Relaxed structures from a DFT study of these cases:
- interstitial N in Ni3Si (Pm-3m)
- a neutral Ni vacancy in Ni3Si (Pm-3m)
- N trapped at a vacancy of Ni in Ni3Si (Pm-3m)
- a neutral Si vacancy in Ni3Si (Pm-3m)
- N trapped at a vacancy of Si in Ni3Si (Pm-3m)
- N migration by the interstitial mechanism in Ni3Si (Pm-3m)

They can include metastable forms, forms that only their symmetry keeps from distorting, and reference structures, such as a clean host or a free molecule. Many lattices were held, and may come from another functional. Learned potentials proposed many of the starting structures, and made any amorphous part.

A supercell (1 N, 81 Ni and 27 Si atoms), relaxed in r2SCAN:
109
Lattice="10.3966 0 0 0 10.3966 0 0 0 10.3966" pbc="T T T"
N 1.734 1.734 1.735
Ni 3.532 1.734 1.731
Ni 6.931 1.732 1.732
Ni 10.331 1.735 1.739
Ni 1.731 3.533 1.732
Ni 5.203 3.474 1.733
Ni 8.659 3.474 1.733
Ni 3.473 5.202 1.733
Ni 6.93 5.2 1.732
Ni 10.388 5.203 1.733
Ni 1.733 6.931 1.734
Ni 5.2 6.93 1.732
Ni 8.661 6.93 1.733
Ni 3.473 8.661 1.733
Ni 6.93 8.663 1.733
Ni 10.389 8.658 1.733
Ni 1.73 10.332 1.73
Ni 5.202 10.389 1.733
Ni 8.661 10.389 1.733
Ni 1.734 1.729 3.534
Ni 5.202 1.732 3.474
Ni 8.657 1.732 3.475
Si 3.538 3.539 3.539
Si 6.93 3.469 3.469
Si 10.323 3.538 3.539
Ni 1.732 5.203 3.474
Ni 5.211 5.212 3.471
Ni 8.649 5.211 3.471
Si 3.468 6.931 3.469
Si 6.931 6.931 3.468
Si 10.393 6.931 3.469
Ni 5.211 8.649 3.471
Ni 8.649 8.649 3.471
Ni 1.732 8.662 3.474
Si 3.538 10.323 3.539
Si 10.323 10.323 3.539
Si 6.931 10.393 3.469
Ni 3.474 1.732 5.204
Ni 6.929 1.732 5.201
Ni 10.388 1.732 5.203
Ni 1.732 3.473 5.202
Ni 5.211 3.47 5.212
Ni 8.649 3.47 5.212
Ni 3.47 5.212 5.212
Ni 6.93 5.203 5.204
Ni 10.391 5.211 5.212
Ni 1.732 6.931 5.201
Ni 5.203 6.93 5.204
Ni 8.659 6.93 5.203
Ni 3.47 8.649 5.212
Ni 6.93 8.659 5.203
Ni 10.392 8.65 5.212
Ni 1.732 10.388 5.205
Ni 5.211 10.392 5.212
Ni 8.649 10.392 5.212
Ni 1.732 1.733 6.932
Ni 5.2 1.732 6.931
Ni 8.661 1.732 6.931
Si 3.468 3.468 6.932
Si 6.931 3.467 6.932
Si 10.393 3.468 6.932
Ni 1.732 5.2 6.931
Ni 5.203 5.203 6.931
Ni 8.659 5.202 6.931
Si 3.467 6.931 6.932
Si 6.931 6.931 6.932
Si 10.394 6.931 6.932
Ni 1.732 8.662 6.932
Ni 5.202 8.66 6.931
Ni 8.659 8.659 6.931
Si 3.468 10.393 6.932
Si 6.931 10.394 6.932
Si 10.393 10.393 6.932
Ni 5.211 3.47 8.65
Ni 3.47 5.211 8.65
Ni 3.473 1.732 8.661
Ni 6.931 1.732 8.664
Ni 10.389 1.732 8.66
Ni 1.732 3.474 8.661
Ni 8.649 3.47 8.65
Ni 6.93 5.202 8.66
Ni 10.392 5.211 8.651
Ni 1.732 6.93 8.662
Ni 5.202 6.93 8.66
Ni 8.659 6.93 8.66
Ni 3.47 8.649 8.65
Ni 10.392 8.65 8.651
Ni 6.93 8.659 8.66
Ni 1.732 10.389 8.661
Ni 5.211 10.392 8.651
Ni 8.65 10.392 8.651
Ni 1.73 1.732 10.332
Si 3.538 3.538 10.324
Si 10.323 3.538 10.324
Si 3.538 10.323 10.324
Si 10.324 10.324 10.325
Ni 5.203 1.732 10.389
Ni 8.662 1.732 10.391
Si 6.931 3.468 10.394
Ni 1.732 5.203 10.389
Ni 5.211 5.211 10.392
Ni 8.65 5.211 10.393
Si 3.468 6.931 10.394
Si 6.931 6.931 10.395
Si 10.393 6.931 10.394
Ni 1.732 8.659 10.389
Ni 5.211 8.65 10.393
Ni 8.65 8.65 10.393
Si 6.931 10.393 10.394

A supercell (1 N, 80 Ni and 27 Si atoms), relaxed in r2SCAN:
108
Lattice="10.3966 0 0 0 10.3966 0 0 0 10.3966" pbc="T T T"
N 1.731 1.729 1.599
Ni 10.35 1.73 1.644
Ni 1.73 3.506 1.646
Ni 3.508 1.731 1.651
Ni 5.196 3.468 1.734
Ni 8.665 3.468 1.734
Ni 3.468 5.196 1.734
Ni 6.93 5.196 1.73
Ni 10.393 5.198 1.734
Ni 5.197 6.93 1.73
Ni 8.665 6.93 1.73
Ni 3.469 8.665 1.734
Ni 6.93 8.665 1.73
Ni 10.393 8.664 1.734
Ni 1.731 10.349 1.653
Ni 5.197 10.393 1.734
Ni 8.664 10.393 1.734
Ni 6.93 1.732 1.754
Ni 1.732 6.93 1.754
Ni 1.728 1.732 3.44
Si 6.931 0 3.471
Ni 5.179 1.732 3.466
Ni 8.685 1.732 3.464
Si 3.525 3.525 3.526
Si 6.931 3.464 3.471
Si 10.336 3.526 3.526
Ni 1.732 5.176 3.465
Ni 5.207 5.207 3.47
Ni 8.653 5.207 3.47
Si 0 6.93 3.471
Si 3.465 6.93 3.471
Si 6.931 6.93 3.465
Ni 1.732 8.681 3.466
Ni 5.208 8.653 3.47
Ni 8.653 8.653 3.47
Si 3.526 10.335 3.527
Si 10.335 10.335 3.526
Ni 1.731 0.009 5.194
Ni 5.204 0 5.211
Ni 8.657 0 5.21
Ni 0.009 1.731 5.196
Ni 3.453 1.731 5.193
Ni 6.93 1.732 5.197
Ni 1.731 3.453 5.195
Ni 5.204 3.465 5.211
Ni 8.657 3.465 5.21
Ni 0 5.204 5.211
Ni 3.465 5.204 5.211
Ni 6.93 5.199 5.2
Ni 1.732 6.929 5.197
Ni 5.199 6.93 5.2
Ni 8.663 6.93 5.2
Ni 0 8.657 5.211
Ni 3.465 8.656 5.21
Ni 6.93 8.663 5.2
Si 0.01 0.01 6.948
Si 3.454 0.01 6.947
Si 6.931 0.001 6.926
Ni 5.174 1.731 6.931
Ni 8.686 1.732 6.932
Si 0.01 3.454 6.948
Si 3.454 3.454 6.948
Si 6.93 3.464 6.926
Ni 1.732 5.174 6.932
Ni 5.201 5.201 6.928
Ni 8.66 5.201 6.928
Si 0.001 6.931 6.926
Si 3.464 6.931 6.926
Si 6.931 6.931 6.93
Ni 1.732 8.687 6.931
Ni 5.201 8.66 6.928
Ni 8.66 8.66 6.928
Ni 1.731 1.731 6.979
Ni 6.929 1.732 8.632
Ni 5.205 3.467 8.644
Ni 8.654 3.467 8.643
Ni 3.467 5.206 8.644
Ni 10.394 5.206 8.645
Ni 1.732 6.93 8.633
Ni 3.467 8.654 8.644
Ni 10.394 8.654 8.644
Ni 5.206 10.394 8.645
Ni 8.654 10.394 8.644
Ni 1.731 0.017 8.748
Ni 3.444 1.73 8.75
Ni 6.93 5.2 8.66
Ni 5.2 6.93 8.661
Ni 8.661 6.93 8.66
Ni 6.93 8.661 8.66
Ni 0.017 1.731 8.75
Ni 1.731 3.444 8.751
Si 3.535 3.534 10.328
Si 10.326 3.534 10.327
Si 3.533 10.327 10.328
Si 10.327 10.326 10.327
Ni 5.234 1.731 10.386
Ni 8.623 1.732 10.385
Si 6.93 3.468 10.39
Ni 1.732 5.236 10.385
Ni 5.206 5.206 10.391
Ni 8.655 5.206 10.391
Si 3.468 6.931 10.39
Si 6.931 6.931 10.394
Si 10.393 6.931 10.39
Ni 1.732 8.627 10.386
Ni 5.206 8.655 10.392
Ni 8.654 8.654 10.391
Si 6.93 10.393 10.39

A supercell (1 N, 81 Ni and 26 Si atoms), relaxed in r2SCAN:
108
Lattice="10.3966 0 0 0 10.3966 0 0 0 10.3966" pbc="T T T"
Ni 1.81 1.676 0
Ni 5.198 1.729 0
Ni 8.586 1.676 0
N 0 1.931 0
Si 3.471 3.468 0
Si 6.924 3.468 0
Si -0.001 3.736 0
Ni 1.758 5.213 0
Ni 5.198 5.205 0
Ni 8.637 5.213 0
Si -0.001 7 0
Si 3.457 6.95 0
Si 6.938 6.95 0
Ni 1.736 8.684 0
Ni 5.198 8.659 0
Ni 8.659 8.684 0
Si 3.46 10.362 0
Si 6.935 10.362 0
Ni 3.484 1.737 1.74
Ni 6.912 1.737 1.74
Ni 5.198 3.475 1.73
Ni 3.47 5.208 1.736
Ni 6.925 5.208 1.736
Ni 1.73 6.94 1.73
Ni 5.198 6.928 1.733
Ni 8.666 6.94 1.73
Ni 3.47 8.649 1.738
Ni 6.925 8.649 1.738
Ni -0.001 8.684 1.737
Ni 5.198 10.391 1.731
Ni 0 1.676 1.811
Ni 1.754 3.47 1.755
Ni 8.641 3.47 1.755
Ni -0.001 5.213 1.759
Ni 1.778 10.383 1.779
Ni 8.617 10.383 1.779
Ni 1.74 1.737 3.484
Ni 5.198 1.731 3.469
Ni 8.656 1.737 3.484
Si -0.001 3.467 3.472
Si 3.472 3.468 3.473
Si 6.923 3.468 3.473
Ni 1.735 5.208 3.471
Ni 5.198 5.199 3.467
Ni 8.66 5.208 3.471
Si 3.47 6.929 3.47
Si 6.926 6.929 3.47
Si -0.001 6.95 3.458
Ni 1.738 8.649 3.471
Ni 8.658 8.649 3.471
Ni 5.198 8.665 3.469
Si -0.001 10.362 3.461
Si 3.468 10.393 3.469
Si 6.928 10.393 3.468
Ni 5.198 0.001 5.198
Ni -0.001 1.729 5.198
Ni 3.468 1.731 5.199
Ni 6.927 1.731 5.198
Ni 1.73 3.475 5.198
Ni 5.198 3.467 5.198
Ni 8.666 3.475 5.198
Ni -0.001 5.205 5.198
Ni 3.467 5.198 5.198
Ni 6.929 5.199 5.198
Ni 1.733 6.928 5.199
Ni 5.198 6.931 5.198
Ni 8.663 6.928 5.198
Ni -0.001 8.659 5.198
Ni 3.469 8.665 5.198
Ni 6.927 8.665 5.198
Ni 1.731 10.391 5.198
Ni 8.665 10.391 5.198
Ni 1.74 1.737 6.912
Ni 5.198 1.731 6.928
Ni 8.656 1.737 6.912
Si -0.001 3.467 6.925
Si 3.472 3.468 6.924
Si 6.923 3.468 6.924
Ni 1.735 5.208 6.926
Ni 5.198 5.199 6.929
Ni 8.66 5.208 6.926
Si 3.47 6.929 6.926
Si 6.926 6.929 6.926
Si -0.001 6.95 6.939
Ni 1.738 8.649 6.926
Ni 8.658 8.649 6.926
Ni 5.198 8.665 6.927
Si -0.001 10.362 6.936
Si 3.468 10.393 6.928
Si 6.927 10.393 6.928
Ni -0.001 1.675 8.586
Ni 1.754 3.47 8.642
Ni 8.641 3.47 8.642
Ni -0.001 5.213 8.638
Ni 1.779 10.383 8.618
Ni 8.616 10.383 8.617
Ni 3.484 1.737 8.656
Ni 6.912 1.737 8.657
Ni 5.198 3.475 8.666
Ni 3.47 5.208 8.661
Ni 6.925 5.208 8.661
Ni 1.729 6.94 8.666
Ni 5.198 6.928 8.663
Ni 8.666 6.94 8.666
Ni 3.47 8.649 8.658
Ni 6.925 8.649 8.658
Ni -0.001 8.685 8.66
Ni 5.198 10.391 8.665

A supercell (1 N, 81 Ni and 26 Si atoms), relaxed in r2SCAN:
108
Lattice="10.3966 0 0 0 10.3966 0 0 0 10.3966" pbc="T T T"
N 0.001 1.102 0.001
Ni 1.73 1.686 0
Ni 5.197 1.728 0
Ni 8.667 1.686 0
Si 3.482 3.481 0
Si 6.913 3.482 0
Si -0.001 3.666 0
Ni 1.746 5.246 0
Ni 5.198 5.199 0
Ni 8.649 5.246 0
Si 3.471 6.941 0
Si 6.924 6.941 0
Si -0.001 7.002 0
Ni 1.757 8.642 0
Ni 8.638 8.643 0
Ni 5.198 8.661 0
Si 3.455 10.371 0
Si 6.941 10.371 0
Ni 5.198 0.004 1.729
Ni 0 1.686 1.731
Ni 3.462 1.75 1.72
Ni 6.934 1.75 1.719
Ni 1.701 3.47 1.701
Ni 5.198 3.467 1.734
Ni 8.695 3.469 1.701
Ni -0.001 5.246 1.747
Ni 3.463 5.189 1.734
Ni 6.933 5.189 1.734
Ni 5.198 6.919 1.735
Ni 3.478 8.652 1.74
Ni 6.918 8.652 1.74
Ni 1.75 6.938 1.751
Ni 8.645 6.938 1.751
Ni -0.001 8.643 1.758
Ni 1.781 10.369 1.781
Ni 8.615 10.369 1.781
Si 3.469 0.004 3.469
Si 6.927 0.004 3.469
Ni 1.72 1.749 3.462
Ni 5.198 1.732 3.461
Ni 8.676 1.75 3.462
Si -0.001 3.481 3.483
Si 3.464 3.464 3.464
Si 6.932 3.464 3.464
Ni 1.733 5.189 3.464
Ni 5.198 5.193 3.467
Ni 8.662 5.189 3.463
Si -0.001 6.941 3.472
Si 3.473 6.928 3.474
Si 6.923 6.928 3.473
Ni 1.74 8.652 3.479
Ni 5.198 8.668 3.47
Ni 8.656 8.652 3.479
Si -0.001 10.371 3.456
Ni 1.729 0.004 5.199
Ni 5.198 0.006 5.198
Ni 8.667 0.004 5.198
Ni -0.001 1.728 5.198
Ni 3.46 1.732 5.199
Ni 6.936 1.732 5.199
Ni 1.734 3.467 5.198
Ni 5.198 3.459 5.198
Ni 8.662 3.467 5.198
Ni -0.001 5.198 5.198
Ni 3.467 5.193 5.198
Ni 6.929 5.193 5.198
Ni 1.734 6.919 5.199
Ni 5.198 6.928 5.198
Ni 8.661 6.919 5.198
Ni -0.001 8.661 5.198
Ni 3.47 8.668 5.198
Ni 6.926 8.668 5.198
Si 3.469 0.003 6.928
Si 6.927 0.004 6.928
Ni 1.718 1.749 6.935
Ni 5.199 1.732 6.936
Ni 8.677 1.75 6.935
Si -0.001 3.481 6.914
Si 3.463 3.464 6.933
Si 6.932 3.464 6.933
Ni 1.733 5.189 6.933
Ni 5.198 5.193 6.929
Ni 8.662 5.189 6.933
Si -0.001 6.941 6.925
Si 3.473 6.928 6.923
Si 6.923 6.928 6.923
Ni 1.739 8.652 6.918
Ni 5.198 8.668 6.926
Ni 8.656 8.652 6.918
Si -0.001 10.371 6.942
Ni -0.001 5.246 8.65
Ni 1.75 6.938 8.646
Ni 8.645 6.938 8.646
Ni -0.001 8.642 8.639
Ni 1.781 10.368 8.616
Ni 8.615 10.369 8.616
Ni 5.198 0.004 8.668
Ni -0.001 1.685 8.668
Ni 3.461 1.75 8.676
Ni 6.934 1.75 8.678
Ni 1.7 3.469 8.695
Ni 5.198 3.467 8.662
Ni 8.695 3.469 8.695
Ni 3.463 5.189 8.663
Ni 6.932 5.189 8.663
Ni 5.198 6.919 8.662
Ni 3.478 8.652 8.657
Ni 6.917 8.652 8.656

A supercell (1 N, 81 Ni and 26 Si atoms), relaxed in r2SCAN:
108
Lattice="10.3966 0 0 0 10.3966 0 0 0 10.3966" pbc="T T T"
Ni 5.198 1.725 0.003
Si 3.476 3.457 0.002
Si 6.921 3.457 0.002
Ni 1.742 5.164 0.002
Ni 5.198 5.202 0.004
Ni 8.655 5.164 0.002
Si 3.459 6.934 0.006
Si 6.938 6.934 0.006
Ni 5.198 8.675 0.007
N 0 9.747 0.647
Ni 1.501 0.029 1.659
Ni 8.894 0.029 1.659
Ni 3.436 1.66 1.733
Ni 6.961 1.66 1.733
Ni 5.198 3.436 1.732
Ni 0 5.176 1.736
Ni 3.491 5.203 1.734
Ni 6.905 5.203 1.733
Ni 1.765 6.911 1.715
Ni 8.631 6.911 1.715
Ni 5.198 6.965 1.725
Ni 3.403 8.721 1.674
Ni 6.993 8.721 1.674
Ni 5.198 10.388 1.72
Ni 0 1.895 1.758
Ni 1.793 3.474 1.759
Ni 8.604 3.474 1.759
Ni 0 8.486 1.914
Ni 5.198 8.671 3.431
Ni 1.724 1.702 3.467
Ni 5.198 1.719 3.456
Ni 8.672 1.702 3.467
Si 0 3.478 3.482
Si 3.478 3.451 3.466
Si 6.918 3.451 3.466
Ni 1.747 5.2 3.465
Ni 5.198 5.202 3.462
Ni 8.649 5.2 3.465
Si 3.473 6.939 3.457
Si 6.923 6.939 3.457
Ni 1.767 8.68 3.486
Ni 8.63 8.681 3.486
Si 3.459 10.39 3.462
Si 6.938 10.39 3.462
Si 0 0.018 3.575
Si 0 6.83 3.566
Ni 0 1.741 5.216
Ni 3.471 1.728 5.188
Ni 6.926 1.728 5.189
Ni 1.739 3.467 5.188
Ni 5.198 3.464 5.193
Ni 8.657 3.467 5.188
Ni 0 5.179 5.217
Ni 3.473 5.198 5.198
Ni 6.924 5.199 5.198
Ni 1.747 6.931 5.196
Ni 5.198 6.934 5.194
Ni 8.649 6.931 5.196
Ni 0 8.66 5.219
Ni 3.492 8.662 5.193
Ni 6.905 8.662 5.193
Ni 1.742 10.394 5.231
Ni 5.198 10.392 5.194
Ni 8.654 10.394 5.231
Ni 5.198 1.729 6.923
Ni 1.748 1.755 6.921
Ni 8.648 1.755 6.921
Si 0 3.456 6.94
Si 3.476 3.47 6.926
Si 6.92 3.47 6.926
Ni 1.74 5.208 6.929
Ni 5.198 5.203 6.932
Ni 8.657 5.208 6.929
Si 0 6.914 6.917
Si 3.478 6.93 6.945
Si 6.918 6.93 6.945
Ni 1.793 8.637 6.921
Ni 8.603 8.637 6.921
Si 3.476 10.394 6.939
Si 6.921 10.394 6.939
Si 0 0.014 6.964
Ni 5.198 8.664 6.96
Ni 0 8.637 8.5
Ni 1.756 0.02 8.611
Ni 8.64 0.02 8.611
Ni 0 1.762 8.634
Ni 1.748 3.474 8.641
Ni 8.648 3.474 8.641
Ni 3.478 1.742 8.654
Ni 6.919 1.742 8.654
Ni 5.198 3.473 8.667
Ni 0 5.179 8.655
Ni 3.471 5.207 8.668
Ni 6.926 5.207 8.668
Ni 1.724 6.929 8.695
Ni 5.198 6.94 8.677
Ni 8.672 6.929 8.695
Ni 3.435 8.663 8.736
Ni 6.961 8.663 8.737
Ni 5.198 10.393 8.671
Si 3.423 0.017 10.379
Si 6.974 0.017 10.379
Ni 1.756 1.784 10.375
Ni 8.64 1.784 10.376
Si 0 3.431 10.381
Si 0 6.82 10.378
Ni 1.5 8.739 10.367
Ni 8.898 8.738 10.367
